Relaxed structures: amorphous Ge20Sn6Se39Te35

A learned potential made each cell by melting and quenching, and DFT then relaxed it at 0 K.

A cell of the glass, with its volume free (20 Ge, 39 Se, 6 Sn and 35 Te atoms), relaxed in r2SCAN+rVV10:
100
Lattice="14.786 0 0 0 14.786 0 0 0 14.786" pbc="T T T"
Ge 11.742 7.002 0.034
Sn 2.449 0.519 0.054
Te 14.445 3.143 0.097
Se 4.583 8.45 0.098
Te 10.617 9.418 0.062
Se 6.343 12.001 0.082
Ge 8.263 8.324 0.24
Se 14.02 7.478 0.614
Te 10.36 1.36 0.879
Ge 4.844 3.034 0.863
Te 10.47 13.446 0.971
Sn 1.78 4.904 1.133
Sn 3.939 11.767 1.111
Se 14.754 13.828 1.122
Se 1.722 10.436 1.27
Se 6.814 3.946 1.819
Te 10.787 5.489 1.894
Se 3.016 2.801 2.335
Se 3.604 14.031 2.338
Ge 5.194 8.434 2.421
Te 7.645 7.563 2.636
Te 8.553 12.864 2.904
Ge 13.859 7.009 2.97
Te 7.315 1.84 3.139
Ge 1.326 13.457 3.224
Sn 10.108 10.061 3.337
Se 4.816 10.547 3.378
Te 14.702 4.567 3.536
Te 3.938 6.499 3.623
Se 11.569 7.174 3.647
Te 12.647 11.373 3.645
Se 11.81 0.402 4
Se 0.249 8.779 3.992
Se 0.75 0.825 4.213
Se 10.126 3.991 4.874
Ge 10.098 13.759 4.867
Te 2.064 11.369 5.029
Ge 2.029 7.599 5.073
Te 3.719 1.575 5.2
Se 6.151 2.465 5.343
Ge 11.007 1.908 5.72
Te 6.278 13.605 5.731
Te 11.109 11.555 5.937
Te 1.088 5.336 6.016
Te 6.618 10.93 6.078
Se 9.452 7.559 6.242
Se 9.102 0.548 6.359
Te 6.118 5.38 6.393
Sn 14.726 0.143 6.605
Se 2.718 9.174 6.656
Te 0.044 12.143 6.776
Ge 9.941 5.308 6.892
Te 13.124 2.36 7.163
Te 13.286 7.723 7.328
Te 3.914 14.506 7.287
Te 5.719 7.838 7.679
Te 7.913 4.278 8.185
Ge 8.207 8.304 8.158
Se 1.586 1.189 8.295
Te 12.093 5.48 8.393
Te 8.302 10.901 8.362
Te 1.933 6.805 9.01
Sn 5.43 2.113 9.156
Te 12.375 9.572 9.165
Te 7.354 14.526 9.241
Se 13.49 13.666 9.437
Se 1.258 10.465 9.766
Se 9.64 0.952 9.988
Ge 1.15 13.923 9.996
Se 9.143 7.392 10.182
Te 14.631 3.499 10.342
Te 2.516 4.44 10.301
Te 3.764 10.496 10.338
Ge 3.46 7.969 10.811
Se 11.998 2.343 10.997
Se 3.825 0.996 11.084
Se 5.201 6.354 11.237
Se 13.185 8.328 11.234
Ge 13.136 0.31 11.306
Se 6.829 3.199 11.385
Ge 7.251 7.512 11.608
Te 6.302 13.731 11.682
Ge 0.393 9.536 11.788
Se 6.743 9.832 11.845
Se 0.545 0.396 12.116
Ge 9.746 0.017 12.176
Se 8.617 12.724 12.196
Ge 5.077 2.308 12.583
Te 14.271 4.914 12.768
Te 11.471 5.328 12.813
Se 1.966 8.042 12.751
Se 11.803 13.803 12.8
Se 14.027 11.119 13.198
Se 2.899 12.795 13.52
Se 8.916 1.752 13.588
Se 8.127 6.417 13.582
Se 3.938 4.134 13.737
Ge 6.453 9.747 14.198
Se 5.446 0.953 14.586
Ge 0.893 12.052 14.574

A cell of the glass, with its volume free (20 Ge, 39 Se, 6 Sn and 35 Te atoms), relaxed in r2SCAN+rVV10:
100
Lattice="14.8398 0 0 0 14.8398 0 0 0 14.8398" pbc="T T T"
Te 4.727 5.472 -0.001
Te 1.042 6.826 0.133
Te 12.931 1.399 0.215
Se 9.269 10.188 0.358
Ge 3.663 8.261 0.908
Ge 9.156 1.128 0.977
Te 11.869 5.852 0.963
Te 4.811 12.311 0.989
Te 4.122 1.545 1.225
Se 8.119 13.829 1.179
Te 1.391 1.028 1.52
Se 7.655 2.828 1.715
Se 5.97 8.782 1.791
Te 2.651 10.798 1.764
Se 11.283 1.275 2.116
Te 3.462 4.309 2.149
Se 9.938 7.881 2.699
Se 14.528 4.03 2.79
Ge 13.571 6.189 3.008
Te 0.474 8.304 3.01
Se 12.617 10.417 3.125
Te 6.403 5.935 3.525
Te 2.939 7.17 3.495
Sn 7.869 13.799 3.712
Ge 8.315 2.782 4.016
Se 10.162 4.319 4.041
Se 8.189 11.287 4.073
Se 5.469 14.619 4.113
Ge 8.874 6.406 4.237
Te 2.293 1.536 4.29
Ge 11.122 8.941 4.641
Se 14.768 13.354 4.627
Se 9.332 0.778 4.831
Ge 0.63 3.44 4.884
Se 12.787 6.926 5.142
Ge 13.224 11.582 5.079
Te 6.279 3.758 5.284
Se 4.224 11.298 5.413
Se 1.796 5.158 6.016
Ge 5.238 13.326 6.055
Te 13.429 2.463 6.2
Te 11.28 12.914 6.279
Se 9.22 7.101 6.432
Ge 8.01 11.057 6.444
Sn 11.199 5.224 6.657
Te 14.207 9.916 6.883
Se 6.788 9.14 7.147
Te 14.763 14.075 7.082
Se 7.243 13.136 7.303
Se 3.677 14.461 7.415
Ge 4.702 10.24 7.489
Te 10.253 10.844 7.692
Se 3.017 8.569 7.787
Te 5.543 5.908 7.875
Te 1.108 11.77 8.006
Te 5.831 2.064 8.339
Te 0.462 5.698 8.267
Ge 14.497 3.241 8.441
Se 1.595 1.877 8.588
Se 9.135 3.965 8.696
Se 11.756 7.07 9
Ge 6.849 4.218 9.36
Ge 4.375 13.656 9.538
Se 4.725 11.31 9.688
Te 4.066 7.363 9.764
Ge 9.961 5.889 9.858
Te 11.02 14.274 10.056
Se 12.939 3.047 10.219
Te 6.38 0.319 10.428
Te 2.692 3.205 10.483
Se 8.3 7.482 10.542
Te 13.397 0.566 10.815
Te 0.081 8.71 10.856
Se 2.47 13.967 10.905
Te 14.634 5.958 11.379
Se 10.612 10.532 11.493
Te 14.314 12.132 11.609
Se 6.464 4.364 11.729
Sn 12.155 7.637 11.86
Se 10.388 4.925 12.033
Ge 2.743 1.178 12.141
Ge 8.217 5.905 12.303
Se 7.803 12.947 12.617
Se 6.757 9.51 12.679
Sn 10.062 14.185 12.658
Ge 8.751 10.817 12.971
Ge 12.342 11.248 13.037
Te 2.565 5.406 13.071
Sn 4.132 11.618 13.092
Se 3.655 8.966 13.298
Te 5.047 1.171 13.362
Se 0.891 0.859 13.514
Se 9.344 1.653 13.52
Sn 0.739 9.241 13.558
Te 1.116 11.979 14.123
Te 13.327 4.082 14.272
Se 12.943 9.385 14.367
Se 11.433 12.928 14.457
Se 8.204 6.415 14.609
Ge 7.454 8.691 14.818

A cell of the glass, with its volume free (20 Ge, 39 Se, 6 Sn and 35 Te atoms), relaxed in r2SCAN+rVV10:
100
Lattice="14.747 0 0 0 14.747 0 0 0 14.747" pbc="T T T"
Te 4.819 7.761 -0.001
Se 6.785 12.317 0.021
Te 11.661 2.536 0.088
Se 9.181 5.294 0.167
Ge 1.415 9.497 0.336
Sn 12.18 9.509 0.356
Ge 13.749 0.993 0.519
Se 0.745 7.192 0.636
Ge 8.539 10.83 0.603
Se 5.522 4.051 0.783
Se 3.589 13.952 0.856
Ge 11.317 6.02 0.976
Te 3.71 9.756 1.544
Se 14.588 10.839 1.522
Se 0.881 2.268 1.614
Se 10.49 11.753 1.624
Se 12.484 4.169 1.889
Te 7.473 8.917 1.947
Ge 4.866 6.027 1.993
Sn 7.725 4.386 2.076
Te 7.756 0.1 2.205
Te 13.195 13.831 2.157
Se 11.348 7.833 2.44
Te 9.109 2.293 3.292
Se 2.865 5.918 3.28
Sn 3.833 14.421 3.4
Se 4.26 2.187 3.556
Se 6.673 6.164 3.622
Sn 14.204 9.023 3.663
Te 12.652 1.103 3.929
Ge 0.5 1.385 3.95
Ge 10.163 11.374 3.997
Te 5.252 12.107 4.153
Se 1.469 14.027 4.368
Te 8.345 9.589 4.605
Te 12.622 11.357 4.801
Te 9.957 5.477 4.857
Se 9.361 13.49 4.891
Se 1.527 10.164 5.095
Se 1.003 3.278 5.287
Sn 3.759 6.518 5.64
Ge 3.289 2.668 5.695
Te 12.377 4.463 5.708
Ge 7.118 13.124 5.664
Se 6.564 0.667 6.027
Te 5.504 8.539 6.066
Te 8.391 3.636 6.17
Se 13.252 8.092 6.519
Ge 0.76 8.813 6.84
Se 4.461 4.331 6.854
Se 1.75 6.708 7.241
Se 2.934 0.959 7.322
Te 9.535 8.533 7.385
Te 13.569 0.922 7.453
Sn 12.092 10.159 7.813
Se 7.205 12.049 7.785
Te 1.56 12.656 7.777
Se 12.458 13.394 7.848
Ge 5.149 0.349 7.907
Te 12.486 5.641 8.226
Se 7.941 4.959 8.34
Te 9.359 0.882 8.424
Se 5.03 12.727 8.368
Te 0.49 10.364 8.936
Te 5.607 7.194 9.02
Se 5.638 2.067 9.465
Ge 11.099 14.162 9.638
Te 0.602 3.302 9.772
Te 4.188 9.401 9.801
Ge 14.434 0.883 9.882
Se 11.655 3.914 9.95
Te 8.994 8.813 10.065
Ge 9.346 4.381 10.16
Se 9.786 12.21 10.185
Te 1.654 13.903 10.231
Ge 7.67 1.226 10.362
Te 12.373 8.896 10.858
Te 0.172 7.315 11.064
Se 12.493 0.437 11.308
Se 2.784 5.952 11.511
Se 6.824 14.017 11.452
Te 5.661 5.932 11.596
Te 8.64 6.526 11.621
Se 8.536 2.829 11.868
Te 5.801 10.28 11.913
Ge 1.818 3.86 11.992
Te 13.189 11.281 12.138
Ge 10.644 11.871 12.358
Te 1.764 9.966 12.534
Te 3.712 11.935 12.563
Te 3.603 2.205 12.984
Se 9.511 9.938 13.33
Ge 14.38 6.393 13.437
Se 0.33 0.017 13.504
Se 11.998 6.714 13.534
Ge 7.902 14.047 13.536
Se 0.035 4.065 13.574
Se 10.289 13.873 13.614
Ge 2.203 0.89 14.708
Se 7.24 1.249 14.695

A cell of the glass, with its volume free (20 Ge, 39 Se, 6 Sn and 35 Te atoms), relaxed in r2SCAN+rVV10:
100
Lattice="14.7669 0 0 0 14.7669 0 0 0 14.7669" pbc="T T T"
Te 5.283 0.112 0.136
Te 13.287 7.21 0.176
Se 8.47 4.954 0.31
Se 0.514 5.811 1.009
Te 6.442 8.553 0.988
Se 10.897 2.25 1.104
Ge 4.211 6.873 1.052
Se 8.986 10.845 1.225
Te 2.667 14.286 1.312
Te 14.317 10.92 1.354
Sn 5.88 3.269 1.727
Sn 10.727 12.78 1.924
Se 14.583 1.861 2.14
Se 3.044 3.139 2.382
Te 2.867 8.892 2.377
Ge 6.357 13.942 2.391
Se 8.616 14.629 2.388
Ge 12.291 6.827 2.556
Ge 12.434 2.632 2.822
Se 9.979 7.382 2.797
Ge 0.994 7.212 2.895
Se 5.703 11.787 2.978
Se 5.365 5.864 3.149
Te 0.064 12.921 3.127
Ge 9.574 9.746 3.192
Ge 3.28 0.923 3.409
Te 2.992 12.216 3.642
Se 13.795 8.206 3.846
Se 12.592 4.788 3.853
Se 5.545 0.706 4.089
Ge 3.5 4.737 4.101
Se 11.247 11.099 4.128
Se 11.511 1.091 4.403
Se 7.675 9.509 4.689
Se 1.587 5.888 4.805
Te 1.985 0.239 5.55
Te 2.492 10.253 5.661
Se 7.572 5.325 6.025
Te 9.3 13.038 5.99
Te 0.385 2.419 6.141
Se 4.078 3.543 6.074
Se 10.903 7.272 6.06
Ge 13.048 0.863 6.241
Te 13.541 13.042 6.326
Se 4.329 7.492 6.627
Sn 9.152 9.008 6.686
Sn 10.975 3.89 6.762
Ge 5.337 5.352 6.934
Te 8.172 0.335 7.546
Se 13.243 5.039 7.662
Se 14.115 8.823 7.76
Ge 12.367 7.187 7.923
Se 5.764 10.927 7.894
Te 10.188 11.259 7.948
Te 5.47 14.605 7.916
Te 3.146 11.419 8.056
Se 11.865 1.595 8.155
Ge 7.948 5.516 8.346
Ge 5.531 8.623 8.346
Te 0.348 13.066 8.562
Se 0.932 7.44 8.782
Se 7.91 7.981 8.814
Se 9.715 4.312 9.225
Se 5.834 4.894 9.218
Sn 10.458 14.047 9.528
Te 2.238 4.494 9.652
Se 11.313 8.01 9.898
Te 3.79 2.349 10.407
Se 4.432 8.374 10.423
Se 14.605 1.536 10.488
Te 13.185 12.39 10.659
Te 5.275 14.183 10.751
Ge 0.012 6.848 10.959
Te 13.233 4.789 11.337
Te 5.719 10.414 11.387
Se 8.546 13.272 11.449
Sn 10.552 5.95 11.465
Te 2.685 13.416 11.455
Se 11.072 1.061 11.582
Ge 13.256 0.043 11.706
Ge 1.86 1.194 11.684
Te 14.007 9.105 11.927
Se 7.727 2.584 12.048
Te 2.235 5.996 12.022
Se 6.975 6.576 12.146
Te 9.383 10.651 12.16
Te 1.855 9.264 12.983
Ge 9.955 14.241 13.244
Ge 6.944 4.453 13.264
Te 11.577 11.811 13.338
Te 10.383 8.298 13.645
Se 1.677 2.433 13.728
Te 4.947 10.331 13.982
Se 13.732 14.455 13.99
Te 12.28 3.615 14.085
Se 4.82 4.074 14.14
Te 1.381 11.717 14.084
Ge 8.103 7.157 14.181
Te 8.06 1.321 14.312
Ge 14.257 1.964 14.555

A cell of the glass, with its volume free (20 Ge, 39 Se, 6 Sn and 35 Te atoms), relaxed in r2SCAN+rVV10:
100
Lattice="14.9229 0 0 0 14.9229 0 0 0 14.9229" pbc="T T T"
Te 11.369 8.337 0.637
Se 4.892 8.829 0.696
Se 7.955 6.496 0.788
Ge 10.56 14.426 0.754
Ge 2.01 14.53 0.825
Te 7.955 14.663 0.805
Te 4.531 3.726 0.879
Te 2.3 5.251 1.008
Sn 9.892 3.154 1.286
Te 13.614 11.975 1.323
Sn 4.509 12.033 1.414
Se 11.738 1.444 1.484
Te 8.866 10.416 1.622
Ge 7.04 8.521 1.679
Se 4.106 14.749 1.808
Te 11.866 5.029 2.063
Te 7.372 12.6 2.64
Te 11.331 12.734 2.612
Te 0.27 14.545 2.786
Te 7.793 3.656 3.148
Se 6.507 7.97 3.927
Te 10.549 6.602 3.954
Te 12.297 8.752 4.025
Se 2.598 2.427 4.15
Se 2.783 8.453 4.051
Se 3.508 12.049 4.299
Se 0.556 5.487 4.405
Se 9.556 0.293 4.468
Ge 1.626 13.442 4.731
Se 13.521 2.385 4.813
Se 4.674 5.289 4.891
Te 6.726 10.348 4.923
Se 5.798 0.335 5.023
Ge 7.749 1.774 4.98
Ge 2.584 6.4 5.229
Ge 0.723 3.299 5.339
Se 14.918 11.887 5.529
Sn 2.002 10.291 5.636
Ge 3.787 1.369 5.903
Te 7.9 5.198 6.156
Se 11.103 12.148 6.207
Ge 9.656 14.014 6.51
Se 2.28 14.624 6.715
Te 12.535 8.771 6.754
Se 8.551 2.85 6.938
Se 0.179 8.329 6.904
Te 8.789 8.77 6.864
Ge 13.329 2.482 7.2
Ge 4.524 4.895 7.232
Se 7.664 12.828 7.168
Sn 5.725 8.742 7.528
Se 2.59 6.301 7.608
Se 0.66 3.113 7.706
Ge 9.418 11.25 7.651
Se 4.367 2.596 7.869
Te 11.78 4.399 8.013
Se 3.014 10.485 8.015
Te 12.906 0.098 8.138
Se 10.414 0.246 8.49
Te 6.62 5.833 8.559
Ge 0.923 9.608 8.827
Se 14.155 11.252 9.171
Te 9.582 7.44 9.298
Se 6.399 10.192 9.689
Se 4.85 14.429 9.818
Te 10.276 11.386 10.058
Se 8.793 3.255 10.417
Se 0.98 7.907 10.425
Ge 8.515 9.513 10.501
Te 12.188 4.03 10.701
Te 2.618 13.885 10.841
Te 6.246 3.535 11.312
Ge 5.922 0.915 11.465
Se 12.328 8.195 11.526
Te 14.731 11.822 11.589
Te 8.14 14.552 11.605
Te 14.823 4.861 11.745
Se 3.437 3.746 11.943
Se 3.253 9.996 12.019
Ge 9.351 1.845 12.2
Se 6.036 7.11 12.214
Te 11.862 1.203 12.294
Se 9.758 5.868 12.429
Sn 14.587 9.116 12.362
Ge 3.404 12.252 12.728
Sn 5.518 9.558 13.19
Te 8.601 9.739 13.153
Te 2.334 6.275 13.322
Ge 11.734 6.877 13.384
Ge 8.052 7.156 13.432
Se 5.651 12.257 13.53
Se 11.266 13.84 13.475
Se 4.958 0.522 13.607
Ge 3.483 2.374 13.834
Te 13.324 4.865 14.015
Se 8.331 2.889 14.171
Te 12.267 10.595 14.221
Te 1.065 1.513 14.268
Se 1.842 12.352 14.619
Te 0.763 8.238 14.718

A cell of the glass, with its volume free (20 Ge, 39 Se, 6 Sn and 35 Te atoms), relaxed in r2SCAN+rVV10:
100
Lattice="14.935 0 0 0 14.935 0 0 0 14.935" pbc="T T T"
Sn 7.337 10.199 0.006
Te 7.155 6.239 0.132
Te 6.081 0.133 0.25
Te 13.779 8.557 0.196
Ge 0.272 1.064 0.676
Se 13.37 12.495 0.705
Te 9.802 14.607 0.806
Te 9.418 8.421 0.88
Te 11.641 5.218 1.501
Ge 12.638 10.443 1.654
Se 10.309 10.738 1.793
Se 1.849 12.317 1.773
Ge 12.075 14.038 1.944
Se 2.236 1.379 1.991
Te 14.085 6.538 2.007
Se 8.485 3.14 2.057
Te 6.765 11.846 2.099
Se 13.396 1.092 2.207
Ge 6.808 1.419 2.424
Te 2.513 7.597 2.512
Se 6.735 6.622 2.625
Te 4.607 9.626 2.574
Ge 2.042 14.259 3.132
Se 5.151 2.915 3.351
Ge 6.995 4.41 3.4
Ge 3.199 11.563 3.563
Se 13.746 10.086 3.71
Se 11.37 13.455 4.142
Se 10.814 6.676 4.248
Se 4.073 13.697 4.229
Te 7.755 14.619 4.158
Te 3.389 5.836 4.435
Se 10.743 2.678 4.499
Se 0.303 14.399 4.778
Ge 12.397 11.49 5.031
Te 14.577 4.04 5.241
Ge 9.94 4.754 5.389
Se 2.056 10.751 5.495
Se 7.591 4.917 5.669
Sn 6.118 8.815 5.773
Te 10.149 10.36 5.78
Ge 12.364 3.056 6.235
Te 0.514 8.079 6.311
Ge 0.932 12.682 6.295
Te 7.428 1.212 6.406
Te 11.355 8.015 6.4
Te 2.882 1.69 6.615
Te 3.313 7.6 6.56
Se 5.819 11.279 6.66
Te 13.577 11.928 7.307
Te 14.855 5.697 7.443
Se 11.011 4.604 7.5
Te 5.122 0.329 7.581
Te 13.244 1.049 7.596
Te 3.582 4.184 7.584
Te 10.787 14.898 8.045
Se 2.137 13.504 8.217
Te 6.61 7.383 8.32
Ge 4.969 11.262 8.848
Se 7.639 3.702 9.104
Sn 9.477 7.558 9.143
Se 9.264 10.25 9.224
Se 2.579 11.43 9.22
Se 13.163 9.136 9.424
Sn 5.165 3.533 9.783
Se 6.233 12.966 9.844
Se 1.867 7.433 9.929
Te 5.398 9.147 10.451
Se 13.778 12.886 10.511
Ge 10.703 0.542 10.567
Se 10.865 2.962 10.821
Se 1.629 3.654 10.924
Se 8.343 0.333 11.046
Te 13.033 7.115 10.983
Ge 8.518 2.694 11.05
Ge 7.987 9.852 11.104
Se 4.959 1.386 11.234
Ge 13.33 10.755 11.236
Se 4.994 5.566 11.394
Ge 2.658 5.733 11.409
Ge 0.518 7.906 11.833
Se 8.689 7.707 11.952
Se 0.466 10.192 12.313
Ge 5.704 13.05 12.297
Te 12.333 14.56 12.355
Te 2.397 0.195 12.619
Te 4.182 10.87 12.637
Se 11.572 10.607 12.845
Te 8.194 11.861 12.816
Se 7.76 3.75 13.044
Ge 1.95 2.714 13.097
Sn 11.084 8.061 13.27
Se 1.71 6.607 13.434
Sn 5.636 2.355 13.532
Te 11.468 5.203 13.741
Te 10.848 1.482 14
Te 5.47 8.337 14.041
Se 0.474 14.193 14.079
Se 14.91 3.044 14.342
Se 3.647 3.752 14.419
